Relaxed point defects in SrCaGe (Pnma)

Each is one defect in a periodic cell, named by the atoms that it adds and removes. Nearby atoms may have rearranged, and its site needn't be the most stable one. Unless it was free, the lattice is the bulk crystal's, which may come from another functional.

Ge in place of one Ca atom (Ca15Ge17Sr16, charge -1, atomic moments summing to 0.4 μB), loosely relaxed in r2SCAN:
48
Lattice="-8.1225 0 9.1098 -8.1225 0 -9.1098 -8.1225 -9.899 0" pbc="T T T"
Ca -13.372 -6.14 -8.47
Sr -16.025 -8.671 -7.493
Sr -11.945 -3.719 -6.155
Ge -6.254 -1.142 -5.59
Ge -14.363 -6.264 -5.546
Ca -9.262 -1.112 -5.237
Ge -14.988 -8.651 -4.352
Ca -6.913 -3.669 -3.852
Ca -15.054 -3.747 -3.839
Ge -9.952 -3.654 -3.647
Ge -18.304 -8.678 -3.55
Sr -12.33 -1.252 -2.958
Sr -12.547 -6.537 -2.921
Sr -4.461 -0.871 -2.936
Sr -16.308 -6.519 -1.754
Sr -8.222 -0.943 -1.744
Sr -8.3 -6.164 -1.645
Ge -14.065 -3.746 -0.962
Ge -5.945 -3.684 -0.972
Ge -22.216 -8.656 -0.929
Ca -10.969 -3.74 -0.776
Ca -19.176 -8.66 -0.621
Ge -13.949 -8.656 -0.632
Ca -10.922 -8.661 -0.555
Ca -13.366 -1.282 0.627
Ca -5.24 -1.294 0.747
Ca -13.36 -6.143 0.752
Ge -18.413 -6.183 0.939
Ge -10.291 -1.258 0.941
Ge -10.26 -6.155 0.981
Ge -2.15 -1.288 0.984
Sr -16.139 -3.751 1.594
Sr -8.015 -3.685 1.594
Sr -16.066 -8.668 1.703
Sr -12.088 -8.667 2.915
Sr -11.948 -3.702 2.943
Sr -20.173 -8.662 2.959
Ge -6.262 -1.274 3.642
Ge -14.391 -6.159 3.664
Ca -9.262 -6.324 3.875
Ca -17.466 -6.184 3.912
Ca -9.354 -1.249 3.913
Ca -15.024 -8.67 5.285
Ge -9.966 -3.787 5.453
Ge -18.124 -8.673 5.553
Sr -12.33 -6.185 6.155
Sr -8.316 -1.26 7.474
Ca -10.969 -3.694 8.328

Ge in place of one Ca atom (Ca15Ge17Sr16, charge -3, atomic moments summing to 0.3 μB), loosely relaxed in r2SCAN:
48
Lattice="-8.1225 0 9.1098 -8.1225 0 -9.1098 -8.1225 -9.899 0" pbc="T T T"
Ca -13.352 -6.109 -8.458
Sr -15.986 -8.665 -7.495
Sr -11.922 -3.692 -6.136
Ge -14.294 -6.141 -5.628
Ca -9.131 -0.932 -5.152
Ge -14.859 -8.749 -4.52
Ca -15.036 -3.772 -3.859
Ca -6.91 -3.67 -3.867
Ge -9.92 -3.602 -3.652
Ge -18.595 -8.668 -3.485
Sr -12.666 -6.674 -2.969
Sr -12.342 -1.253 -2.966
Sr -4.558 -0.835 -2.97
Sr -16.36 -6.509 -1.72
Sr -8.259 -0.928 -1.709
Sr -8.289 -6.186 -1.633
Ge -14.082 -3.768 -0.966
Ge -5.948 -3.682 -0.987
Ge -22.253 -8.659 -0.891
Ca -10.977 -3.781 -0.798
Ca -19.236 -8.658 -0.609
Ge -13.977 -8.666 -0.582
Ca -10.938 -8.676 -0.551
Ca -13.338 -1.319 0.607
Ca -13.379 -6.138 0.764
Ca -5.266 -1.316 0.754
Ge -18.397 -6.171 0.937
Ge -10.277 -1.279 0.931
Ge -10.261 -6.174 1.003
Ge -2.145 -1.279 1.015
Sr -8.007 -3.736 1.649
Sr -16.077 -8.669 1.743
Sr -16.131 -3.706 1.66
Sr -12.123 -8.673 2.929
Sr -20.222 -8.686 2.962
Sr -11.922 -3.726 2.95
Ge -14.272 -1.334 3.437
Ge -14.438 -6.181 3.655
Ge -6.303 -1.259 3.655
Ca -17.499 -6.18 3.931
Ca -9.363 -1.269 3.922
Ca -9.158 -6.497 3.951
Ca -14.973 -8.668 5.302
Ge -9.935 -3.837 5.452
Ge -18.119 -8.686 5.56
Sr -12.353 -6.169 6.146
Sr -8.304 -1.251 7.478
Ca -10.97 -3.674 8.327

Sr in place of one Ge atom (Ca16Ge15Sr17, charge +2, atomic moments summing to 0.5 μB), relaxed in r2SCAN:
48
Lattice="-8.1225 0 9.1098 -8.1225 0 -9.1098 -8.1225 -9.899 0" pbc="T T T"
Ca -13.349 -6.138 -8.468
Sr -16.108 -8.64 -7.688
Sr -11.937 -3.749 -6.132
Ge -14.319 -6.056 -5.644
Ge -6.194 -1.281 -5.548
Ca -9.262 -1.229 -5.26
Ca -15.01 -8.581 -4.402
Ca -14.985 -3.683 -3.917
Ca -6.839 -3.723 -3.896
Ge -10.055 -3.77 -3.566
Ge -17.868 -8.664 -3.479
Sr -12.376 -6.186 -2.98
Sr -4.137 -1.319 -3.041
Sr -12.376 -1.226 -2.885
Sr -8.632 -1.753 -1.761
Sr -16.544 -5.825 -1.697
Sr -8.336 -6.159 -1.631
Sr -14.968 -9.028 -1.191
Ge -14.085 -3.659 -0.969
Ge -5.945 -3.57 -0.955
Ge -22.096 -8.621 -0.949
Ca -11.02 -8.71 -0.72
Ca -19.002 -8.642 -0.661
Ca -11.126 -3.805 -0.617
Ca -13.449 -6.202 0.737
Ca -13.331 -1.196 0.698
Ca -5.106 -1.322 0.909
Ge -10.214 -1.232 0.947
Ge -18.367 -6.164 0.968
Ge -10.344 -6.245 0.955
Ge -2.098 -1.222 0.979
Sr -16.031 -3.687 1.619
Sr -7.925 -3.674 1.613
Sr -16.148 -8.629 2.074
Sr -20.053 -8.615 2.884
Sr -11.987 -3.765 2.94
Sr -11.964 -8.613 2.998
Ge -14.317 -6.18 3.68
Ge -6.215 -1.179 3.685
Ca -9.265 -6.167 3.832
Ca -17.406 -6.124 3.92
Ca -9.3 -1.282 3.908
Ca -15.004 -8.633 5.36
Ge -18.087 -8.653 5.471
Ge -9.999 -3.717 5.514
Sr -12.317 -6.188 6.228
Sr -8.258 -1.269 7.467
Ca -11.009 -3.628 8.46

Sr in place of one Ge atom (Ca16Ge15Sr17, charge +4), loosely relaxed in r2SCAN:
48
Lattice="-8.1225 0 9.1098 -8.1225 0 -9.1098 -8.1225 -9.899 0" pbc="T T T"
Ca -13.364 -6.194 -8.445
Sr -16.026 -8.683 -7.615
Sr -11.948 -3.799 -6.147
Ge -14.346 -6.162 -5.573
Ge -6.226 -1.295 -5.583
Ca -9.333 -1.255 -5.292
Ca -15.168 -8.682 -4.367
Ca -15.021 -3.748 -3.949
Ca -6.884 -3.715 -3.932
Ge -9.999 -3.718 -3.599
Ge -18.027 -8.675 -3.542
Sr -12.213 -6.03 -3.045
Sr -4.108 -1.398 -3.036
Sr -12.359 -1.223 -2.94
Sr -8.243 -6.094 -1.657
Sr -16.672 -5.9 -1.75
Sr -8.509 -1.522 -1.736
Sr -14.29 -8.574 -1.171
Ge -22.163 -8.678 -0.959
Ge -14.083 -3.805 -1.021
Ge -5.972 -3.657 -0.969
Ca -19.037 -8.679 -0.668
Ca -10.554 -8.682 -0.709
Ca -11.034 -3.749 -0.66
Ca -13.348 -1.269 0.66
Ge -10.322 -6.237 0.922
Ca -13.308 -5.937 0.945
Ca -5.212 -1.474 0.928
Ge -2.196 -1.243 0.929
Ge -18.395 -6.2 0.967
Ge -10.263 -1.268 0.972
Sr -16.097 -3.735 1.594
Sr -7.97 -3.705 1.605
Sr -16.287 -8.689 1.983
Sr -20.147 -8.654 2.911
Sr -12.009 -8.673 2.928
Sr -11.947 -3.64 2.992
Ge -14.363 -6.227 3.661
Ge -6.257 -1.215 3.662
Ca -9.346 -6.196 3.814
Ca -17.41 -6.141 3.897
Ca -9.309 -1.307 3.91
Ca -15.059 -8.679 5.338
Ge -18.166 -8.68 5.468
Ge -10.015 -3.736 5.516
Sr -12.363 -6.241 6.185
Sr -8.247 -1.368 7.44
Ca -11.06 -3.696 8.442

Sr in place of one Ge atom (Ca16Ge15Sr17, charge -2), relaxed in r2SCAN:
48
Lattice="-8.1225 0 9.1098 -8.1225 0 -9.1098 -8.1225 -9.899 0" pbc="T T T"
Ca -13.347 -6.192 -8.455
Sr -16.099 -8.685 -7.679
Sr -11.942 -3.706 -6.173
Ge -14.331 -6.107 -5.658
Ge -6.202 -1.335 -5.671
Ca -9.24 -1.209 -5.24
Ca -14.948 -8.664 -4.27
Ca -14.977 -3.733 -3.884
Ca -6.854 -3.716 -3.89
Ge -9.998 -3.737 -3.585
Ge -17.92 -8.675 -3.456
Sr -12.324 -6.159 -3.068
Sr -4.268 -1.25 -3.058
Sr -12.32 -1.231 -2.869
Sr -8.405 -1.644 -1.696
Sr -8.305 -6.18 -1.635
Sr -16.567 -5.782 -1.618
Sr -15.141 -8.67 -1.23
Ge -22.08 -8.666 -0.974
Ge -5.958 -3.764 -0.964
Ge -14.042 -3.667 -0.977
Ca -11.203 -8.674 -0.675
Ca -18.979 -8.641 -0.625
Ca -11.051 -3.808 -0.648
Ca -13.3 -1.226 0.662
Ca -13.395 -6.177 0.78
Ca -5.286 -1.273 0.819
Ge -10.261 -6.223 0.989
Ge -18.449 -6.107 0.997
Ge -10.219 -1.26 0.959
Ge -2.172 -1.213 0.982
Sr -16.012 -3.699 1.581
Sr -7.943 -3.746 1.596
Sr -16.03 -8.665 1.906
Sr -20.022 -8.634 2.886
Sr -11.958 -8.651 2.995
Sr -11.986 -3.755 2.952
Ge -14.318 -6.182 3.709
Ge -6.208 -1.224 3.74
Ca -17.376 -6.155 3.88
Ca -9.239 -6.216 3.898
Ca -9.288 -1.255 3.905
Ca -15.008 -8.653 5.332
Ge -18.072 -8.653 5.515
Ge -9.998 -3.703 5.541
Sr -12.334 -6.174 6.241
Sr -8.301 -1.249 7.473
Ca -11.089 -3.611 8.45

Sr in place of one Ge atom (Ca16Ge15Sr17, charge -4), relaxed in r2SCAN:
48
Lattice="-8.1225 0 9.1098 -8.1225 0 -9.1098 -8.1225 -9.899 0" pbc="T T T"
Ca -13.389 -6.079 -8.512
Sr -16.077 -8.621 -7.59
Sr -11.983 -3.814 -6.104
Ge -14.412 -6.1 -5.696
Ge -6.267 -1.163 -5.488
Ca -9.309 -1.216 -5.223
Ca -15.149 -8.502 -4.176
Ca -15.013 -3.798 -3.856
Ca -6.907 -3.649 -3.858
Ge -18.175 -8.647 -3.616
Ge -10.022 -3.767 -3.547
Sr -4.01 -1.331 -3.174
Sr -12.343 -6.284 -3.038
Sr -12.38 -1.231 -2.899
Sr -16.482 -6.135 -1.579
Sr -8.354 -6.125 -1.644
Sr -8.681 -1.569 -1.58
Sr -14.373 -9.533 -1.301
Ge -22.116 -8.6 -0.979
Ge -5.912 -3.461 -1.012
Ge -14.124 -3.682 -0.931
Ca -10.982 -8.76 -0.699
Ca -18.94 -8.632 -0.645
Ca -11.165 -3.801 -0.626
Ca -13.458 -6.327 0.63
Ca -13.432 -1.189 0.727
Ge -10.293 -6.197 0.939
Ge -18.524 -6.06 1.017
Ge -10.463 -1.284 1.039
Ca -4.994 -1.325 0.986
Ge -1.951 -1.241 1.003
Sr -7.918 -3.555 1.519
Sr -16.045 -3.723 1.604
Sr -16.08 -8.794 1.713
Sr -12.004 -8.581 2.895
Sr -12.029 -3.748 2.87
Sr -20.131 -8.647 2.959
Ge -14.314 -6.088 3.643
Ge -6.187 -1.274 3.736
Ca -17.338 -6.2 3.838
Ca -9.308 -6.129 3.814
Ca -9.227 -1.254 3.876
Ca -14.968 -8.611 5.246
Ge -18.011 -8.671 5.467
Ge -9.933 -3.726 5.509
Sr -12.306 -6.163 6.185
Sr -8.203 -1.254 7.442
Ca -10.995 -3.584 8.421

Sr in place of one Ge atom (Ca16Ge15Sr17, charge +3, atomic moments summing to 0.3 μB), loosely relaxed in r2SCAN:
48
Lattice="-8.1225 0 9.1098 -8.1225 0 -9.1098 -8.1225 -9.899 0" pbc="T T T"
Ca -13.326 -6.181 -8.45
Sr -16.107 -8.66 -7.716
Sr -11.949 -3.699 -6.14
Ge -14.306 -6.076 -5.627
Ge -6.195 -1.339 -5.601
Ca -9.256 -1.229 -5.258
Ca -14.976 -8.65 -4.454
Ca -14.971 -3.686 -3.932
Ca -6.835 -3.745 -3.913
Ge -10.032 -3.747 -3.583
Ge -17.815 -8.666 -3.455
Sr -12.308 -6.137 -3.043
Sr -4.183 -1.288 -3.044
Sr -12.338 -1.229 -2.885
Sr -16.65 -5.703 -1.751
Sr -8.55 -1.739 -1.756
Sr -8.307 -6.152 -1.635
Sr -15.115 -8.702 -1.226
Ge -14.085 -3.757 -0.979
Ge -22.076 -8.657 -0.947
Ge -5.957 -3.634 -0.946
Ca -18.989 -8.663 -0.655
Ca -10.984 -8.664 -0.72
Ca -11.083 -3.808 -0.63
Ca -13.323 -1.234 0.678
Ge -18.316 -6.184 0.948
Ca -13.379 -6.132 0.867
Ca -5.235 -1.311 0.892
Ge -10.329 -6.247 0.966
Ge -10.193 -1.255 0.951
Ge -2.192 -1.191 0.967
Sr -16.052 -3.685 1.621
Sr -7.927 -3.715 1.626
Sr -16.149 -8.661 2.122
Sr -20.036 -8.639 2.875
Sr -11.968 -8.656 3.007
Sr -11.955 -3.741 2.973
Ge -14.322 -6.217 3.705
Ge -6.208 -1.187 3.705
Ca -9.261 -6.195 3.85
Ca -17.411 -6.129 3.918
Ca -9.292 -1.299 3.915
Ca -15.01 -8.659 5.381
Ge -18.097 -8.667 5.482
Ge -10.028 -3.694 5.523
Sr -12.321 -6.211 6.232
Sr -8.298 -1.271 7.463
Ca -11.068 -3.61 8.466

Sr in place of one Ge atom (Ca16Ge15Sr17, charge +1, atomic moments summing to 0.8 μB), relaxed in r2SCAN:
48
Lattice="-8.1225 0 9.1098 -8.1225 0 -9.1098 -8.1225 -9.899 0" pbc="T T T"
Ca -13.352 -6.137 -8.472
Sr -16.08 -8.652 -7.642
Sr -11.948 -3.762 -6.136
Ge -14.333 -6.094 -5.658
Ge -6.199 -1.293 -5.594
Ca -9.265 -1.226 -5.258
Ca -14.982 -8.604 -4.277
Ca -14.991 -3.708 -3.905
Ca -6.847 -3.73 -3.908
Ge -10.029 -3.75 -3.572
Ge -17.912 -8.679 -3.479
Sr -4.163 -1.315 -3.056
Sr -12.386 -6.177 -2.992
Sr -12.356 -1.235 -2.883
Sr -16.544 -5.847 -1.66
Sr -8.554 -1.708 -1.749
Sr -8.326 -6.159 -1.644
Sr -15.02 -8.901 -1.136
Ge -22.106 -8.62 -0.963
Ge -14.068 -3.656 -0.97
Ge -5.953 -3.611 -0.97
Ca -10.999 -8.699 -0.706
Ca -19.012 -8.635 -0.651
Ca -11.091 -3.793 -0.638
Ca -13.424 -6.178 0.75
Ca -13.321 -1.199 0.676
Ca -5.173 -1.312 0.883
Ge -10.214 -1.232 0.938
Ge -10.313 -6.229 0.963
Ge -18.416 -6.136 0.985
Ge -2.129 -1.222 0.98
Sr -16.027 -3.696 1.608
Sr -7.926 -3.69 1.608
Sr -16.096 -8.627 1.991
Sr -20.05 -8.6 2.866
Sr -11.973 -3.767 2.932
Sr -11.957 -8.636 2.985
Ge -14.322 -6.189 3.682
Ge -6.214 -1.201 3.706
Ca -9.264 -6.189 3.862
Ca -17.423 -6.135 3.913
Ca -9.291 -1.263 3.892
Ca -15.021 -8.651 5.34
Ge -18.102 -8.657 5.476
Ge -9.994 -3.712 5.518
Sr -12.316 -6.192 6.219
Sr -8.258 -1.262 7.472
Ca -11.027 -3.636 8.464

Sr in place of one Ge atom (Ca16Ge15Sr17, charge -1, atomic moments summing to 0.3 μB), loosely relaxed in r2SCAN:
48
Lattice="-8.1225 0 9.1098 -8.1225 0 -9.1098 -8.1225 -9.899 0" pbc="T T T"
Ca -13.334 -6.192 -8.468
Sr -16.1 -8.666 -7.672
Sr -11.955 -3.699 -6.176
Ge -14.318 -6.077 -5.679
Ge -6.22 -1.329 -5.635
Ca -9.256 -1.23 -5.216
Ca -14.988 -8.623 -4.352
Ca -14.98 -3.72 -3.894
Ca -6.866 -3.725 -3.884
Ge -10.01 -3.742 -3.564
Ge -17.923 -8.674 -3.475
Sr -4.223 -1.266 -3.064
Sr -12.378 -6.174 -3.032
Sr -12.332 -1.235 -2.867
Sr -8.321 -6.174 -1.643
Sr -16.58 -5.779 -1.628
Sr -8.464 -1.631 -1.637
Sr -15.016 -8.671 -1.346
Ge -22.083 -8.656 -0.974
Ge -5.948 -3.747 -0.979
Ge -14.068 -3.649 -0.966
Ca -11.089 -8.685 -0.671
Ca -18.949 -8.671 -0.611
Ca -11.079 -3.801 -0.63
Ca -13.339 -1.215 0.68
Ca -13.402 -6.18 0.774
Ca -5.275 -1.242 0.761
Ge -10.264 -6.216 0.993
Ge -18.417 -6.131 0.998
Ge -10.309 -1.325 1.019
Ge -2.134 -1.229 0.999
Sr -16.024 -3.685 1.622
Sr -7.915 -3.729 1.612
Sr -16.048 -8.691 1.908
Sr -20.037 -8.641 2.909
Sr -11.962 -3.733 2.944
Sr -11.956 -8.65 2.985
Ge -14.317 -6.185 3.708
Ge -6.195 -1.22 3.711
Ca -17.398 -6.163 3.895
Ca -9.245 -6.194 3.889
Ca -9.287 -1.269 3.905
Ca -15.003 -8.659 5.325
Ge -18.072 -8.664 5.504
Ge -9.998 -3.704 5.541
Sr -12.319 -6.199 6.237
Sr -8.292 -1.25 7.462
Ca -11.075 -3.61 8.466

Ca in place of one Ge atom (Ca17Ge15Sr16, charge +2, atomic moments summing to 0.5 μB), loosely relaxed in r2SCAN:
48
Lattice="-8.1225 0 9.1098 -8.1225 0 -9.1098 -8.1225 -9.899 0" pbc="T T T"
Ca -13.299 -6.198 -8.444
Sr -16.091 -8.671 -7.65
Sr -11.958 -3.681 -6.16
Ge -14.311 -6.082 -5.628
Ge -6.2 -1.32 -5.642
Ca -9.254 -1.218 -5.253
Ca -14.927 -8.657 -4.283
Ca -6.855 -3.76 -3.919
Ca -14.989 -3.668 -3.927
Ge -10.025 -3.725 -3.583
Ge -17.828 -8.67 -3.456
Sr -12.37 -6.112 -3.008
Sr -4.252 -1.313 -3.027
Sr -12.337 -1.218 -2.872
Sr -16.558 -5.747 -1.761
Sr -8.442 -1.689 -1.764
Sr -8.303 -6.163 -1.628
Ca -15.063 -8.675 -1.137
Ge -22.081 -8.644 -0.955
Ge -14.071 -3.665 -0.969
Ge -5.945 -3.737 -0.965
Ca -18.953 -8.659 -0.67
Ca -11.05 -8.669 -0.715
Ca -11.055 -3.776 -0.642
Ca -13.297 -1.217 0.66
Ca -13.425 -6.133 0.781
Ca -5.282 -1.305 0.802
Ge -18.286 -6.195 0.945
Ge -10.155 -1.242 0.942
Ge -10.343 -6.248 0.961
Ge -2.216 -1.201 0.966
Sr -7.923 -3.755 1.61
Sr -16.041 -3.662 1.614
Sr -16.156 -8.665 2.139
Sr -20.057 -8.654 2.872
Sr -11.975 -3.76 2.94
Sr -11.984 -8.657 2.992
Ge -14.331 -6.217 3.68
Ge -6.211 -1.185 3.69
Ca -9.258 -6.205 3.852
Ca -17.428 -6.108 3.922
Ca -9.316 -1.318 3.92
Ca -15.018 -8.657 5.378
Ge -18.135 -8.672 5.487
Ge -10.029 -3.723 5.518
Sr -12.335 -6.203 6.233
Sr -8.297 -1.254 7.48
Ca -11.052 -3.648 8.459

Ca in place of one Ge atom (Ca17Ge15Sr16, charge +4), loosely relaxed in r2SCAN:
48
Lattice="-8.1225 0 9.1098 -8.1225 0 -9.1098 -8.1225 -9.899 0" pbc="T T T"
Ca -13.372 -6.187 -8.445
Sr -16.013 -8.674 -7.587
Sr -11.953 -3.794 -6.135
Ge -14.35 -6.164 -5.572
Ge -6.232 -1.281 -5.572
Ca -9.337 -1.256 -5.281
Ca -15.156 -8.674 -4.3
Ca -15.028 -3.745 -3.945
Ca -6.89 -3.711 -3.93
Ge -9.995 -3.717 -3.596
Ge -18.049 -8.673 -3.548
Sr -12.221 -6.033 -3.033
Sr -4.103 -1.403 -3.036
Sr -12.358 -1.231 -2.945
Sr -8.247 -6.088 -1.652
Sr -16.636 -5.956 -1.735
Sr -8.495 -1.482 -1.727
Ca -14.126 -8.619 -1.139
Ge -22.177 -8.672 -0.964
Ge -14.083 -3.785 -1.017
Ge -5.97 -3.655 -0.969
Ca -19.05 -8.677 -0.671
Ca -10.551 -8.676 -0.703
Ca -11.027 -3.737 -0.666
Ca -13.355 -1.262 0.668
Ge -10.33 -6.231 0.925
Ca -13.324 -5.947 0.917
Ca -5.211 -1.467 0.916
Ge -2.198 -1.235 0.935
Ge -18.406 -6.199 0.97
Ge -10.274 -1.265 0.972
Sr -16.096 -3.735 1.605
Sr -7.975 -3.701 1.612
Sr -16.275 -8.688 1.925
Sr -20.149 -8.656 2.922
Sr -12.007 -8.664 2.936
Sr -11.961 -3.649 2.991
Ge -14.366 -6.225 3.649
Ge -6.262 -1.21 3.65
Ca -9.349 -6.194 3.82
Ca -17.417 -6.147 3.893
Ca -9.319 -1.298 3.907
Ca -15.07 -8.676 5.322
Ge -18.179 -8.676 5.48
Ge -10.008 -3.744 5.523
Sr -12.368 -6.239 6.178
Sr -8.251 -1.362 7.443
Ca -11.042 -3.701 8.442

Ca in place of one Ge atom (Ca17Ge15Sr16, charge -2, atomic moments summing to 0.5 μB), relaxed in r2SCAN:
48
Lattice="-8.1225 0 9.1098 -8.1225 0 -9.1098 -8.1225 -9.899 0" pbc="T T T"
Ca -13.359 -6.206 -8.455
Sr -16.09 -8.693 -7.655
Sr -11.971 -3.743 -6.17
Ge -6.257 -1.322 -5.681
Ge -14.375 -6.12 -5.645
Ca -9.286 -1.25 -5.244
Ca -15.053 -8.667 -4.262
Ca -15.009 -3.742 -3.894
Ca -6.884 -3.693 -3.882
Ge -18.04 -8.684 -3.559
Ge -10.005 -3.74 -3.579
Sr -4.261 -1.245 -3.075
Sr -12.363 -6.205 -3.039
Sr -12.334 -1.234 -2.88
Sr -8.298 -6.181 -1.651
Sr -16.554 -5.94 -1.632
Sr -8.43 -1.499 -1.631
Ca -14.577 -8.727 -1.105
Ge -22.087 -8.662 -0.985
Ge -5.966 -3.764 -0.979
Ge -14.06 -3.676 -0.986
Ca -11.02 -8.71 -0.683
Ca -11.044 -3.782 -0.669
Ca -18.873 -8.663 -0.62
Ca -13.331 -1.224 0.648
Ca -13.364 -6.15 0.779
Ca -5.217 -1.302 0.765
Ge -10.251 -6.204 0.964
Ge -18.474 -6.1 1.023
Ge -10.324 -1.333 1.02
Ge -2.114 -1.266 0.981
Sr -16.042 -3.697 1.596
Sr -7.934 -3.721 1.59
Sr -16.083 -8.677 1.829
Sr -11.989 -8.666 2.929
Sr -20.076 -8.65 2.92
Sr -11.993 -3.689 2.953
Ge -14.323 -6.169 3.694
Ge -6.202 -1.249 3.687
Ca -17.389 -6.171 3.88
Ca -9.302 -6.193 3.852
Ca -9.287 -1.262 3.889
Ca -14.996 -8.667 5.288
Ge -18.044 -8.669 5.475
Ge -9.993 -3.721 5.528
Sr -12.34 -6.209 6.227
Sr -8.283 -1.275 7.449
Ca -11.068 -3.647 8.433

Ca in place of one Ge atom (Ca17Ge15Sr16, charge -4), loosely relaxed in r2SCAN:
48
Lattice="-8.1225 0 9.1098 -8.1225 0 -9.1098 -8.1225 -9.899 0" pbc="T T T"
Ca -13.38 -6.2 -8.443
Sr -16.068 -8.71 -7.62
Sr -11.995 -3.755 -6.173
Ge -6.283 -1.31 -5.657
Ge -14.395 -6.158 -5.62
Ca -9.299 -1.253 -5.283
Ca -15.061 -8.681 -4.192
Ca -15.007 -3.755 -3.906
Ca -6.892 -3.692 -3.875
Ge -18.108 -8.681 -3.622
Ge -10 -3.73 -3.57
Sr -4.228 -1.243 -3.094
Sr -12.305 -6.188 -3.047
Sr -12.325 -1.227 -2.888
Sr -8.399 -1.478 -1.655
Sr -8.259 -6.162 -1.632
Sr -16.548 -5.929 -1.643
Ge -22.058 -8.673 -0.968
Ca -14.511 -8.68 -1.011
Ge -5.961 -3.754 -0.983
Ge -14.059 -3.684 -1.021
Ca -11.028 -8.682 -0.692
Ca -11.066 -3.777 -0.66
Ca -18.794 -8.667 -0.64
Ca -13.342 -1.262 0.665
Ca -13.339 -6.141 0.785
Ca -5.249 -1.325 0.809
Ge -10.233 -6.196 0.943
Ge -18.517 -6.081 1.032
Ge -10.359 -1.347 1.039
Ge -2.128 -1.266 0.951
Sr -16.039 -3.748 1.546
Sr -7.974 -3.68 1.558
Sr -16.074 -8.644 1.876
Sr -20.096 -8.655 2.92
Sr -12.041 -8.678 2.866
Sr -12.02 -3.712 2.962
Ge -14.346 -6.157 3.674
Ge -6.209 -1.254 3.713
Ca -9.314 -6.213 3.824
Ca -17.37 -6.165 3.893
Ca -9.263 -1.264 3.892
Ca -14.989 -8.645 5.303
Ge -18.026 -8.662 5.472
Ge -9.982 -3.732 5.524
Sr -12.335 -6.212 6.204
Sr -8.255 -1.298 7.456
Ca -11.087 -3.657 8.423

Ca in place of one Ge atom (Ca17Ge15Sr16, charge +3, atomic moments summing to 0.3 μB), relaxed in r2SCAN:
48
Lattice="-8.1225 0 9.1098 -8.1225 0 -9.1098 -8.1225 -9.899 0" pbc="T T T"
Ca -13.319 -6.184 -8.45
Sr -16.1 -8.663 -7.699
Sr -11.957 -3.684 -6.147
Ge -14.306 -6.08 -5.625
Ge -6.198 -1.342 -5.61
Ca -9.255 -1.232 -5.258
Ca -14.969 -8.659 -4.423
Ca -6.846 -3.751 -3.912
Ca -14.981 -3.683 -3.926
Ge -10.029 -3.737 -3.578
Ge -17.801 -8.666 -3.44
Sr -12.317 -6.127 -3.034
Sr -4.196 -1.292 -3.05
Sr -12.344 -1.232 -2.883
Sr -8.52 -1.692 -1.752
Sr -16.632 -5.739 -1.746
Sr -8.308 -6.158 -1.643
Ca -15.041 -8.676 -1.225
Ge -14.077 -3.752 -0.983
Ge -22.075 -8.659 -0.948
Ge -5.953 -3.645 -0.947
Ca -18.971 -8.663 -0.651
Ca -10.996 -8.663 -0.718
Ca -11.068 -3.807 -0.631
Ca -13.313 -1.233 0.677
Ca -13.401 -6.132 0.859
Ca -5.274 -1.29 0.872
Ge -10.337 -6.255 0.966
Ge -18.317 -6.182 0.955
Ge -10.188 -1.256 0.954
Ge -2.208 -1.183 0.97
Sr -16.043 -3.698 1.619
Sr -7.929 -3.717 1.622
Sr -16.147 -8.666 2.088
Sr -20.048 -8.649 2.86
Sr -11.962 -8.656 3.023
Sr -11.966 -3.75 2.966
Ge -14.326 -6.221 3.699
Ge -6.213 -1.189 3.703
Ca -9.259 -6.197 3.848
Ca -17.412 -6.123 3.92
Ca -9.304 -1.301 3.92
Ca -15.014 -8.66 5.373
Ge -18.116 -8.665 5.486
Ge -10.031 -3.706 5.526
Sr -12.333 -6.209 6.23
Sr -8.303 -1.267 7.46
Ca -11.062 -3.611 8.468

Ca in place of one Ge atom (Ca17Ge15Sr16, charge +1, atomic moments summing to 0.3 μB), relaxed in r2SCAN:
48
Lattice="-8.1225 0 9.1098 -8.1225 0 -9.1098 -8.1225 -9.899 0" pbc="T T T"
Ca -13.355 -6.19 -8.432
Sr -16.137 -8.664 -7.732
Sr -11.967 -3.689 -6.166
Ge -14.34 -6.067 -5.598
Ge -6.22 -1.347 -5.594
Ca -9.283 -1.248 -5.234
Ca -15.041 -8.663 -4.5
Ca -14.996 -3.689 -3.889
Ca -6.858 -3.743 -3.887
Ge -10.012 -3.737 -3.554
Ge -17.863 -8.673 -3.456
Sr -12.309 -6.137 -3.042
Sr -4.192 -1.297 -3.042
Sr -12.352 -1.214 -2.85
Sr -8.487 -1.614 -1.671
Sr -8.287 -6.149 -1.631
Sr -16.608 -5.815 -1.64
Ca -14.723 -8.664 -1.377
Ge -22.086 -8.657 -0.958
Ge -14.082 -3.696 -0.966
Ge -5.968 -3.702 -0.956
Ca -11.036 -8.656 -0.696
Ca -18.924 -8.653 -0.618
Ca -11.077 -3.789 -0.616
Ca -13.336 -1.226 0.688
Ca -13.392 -6.17 0.779
Ca -5.275 -1.273 0.799
Ge -10.291 -6.229 0.984
Ge -18.439 -6.121 1.018
Ge -10.28 -1.299 1.001
Ge -2.173 -1.209 0.979
Sr -16.041 -3.696 1.627
Sr -7.954 -3.749 1.629
Sr -16.078 -8.653 1.911
Sr -20.029 -8.653 2.89
Sr -11.977 -3.753 2.943
Sr -11.954 -8.658 2.996
Ge -14.317 -6.204 3.68
Ge -6.201 -1.202 3.692
Ca -9.283 -6.181 3.888
Ca -17.409 -6.141 3.897
Ca -9.294 -1.275 3.898
Ca -15.017 -8.66 5.327
Ge -18.094 -8.665 5.499
Ge -10.018 -3.708 5.547
Sr -12.349 -6.215 6.25
Sr -8.286 -1.271 7.474
Ca -11.078 -3.636 8.496
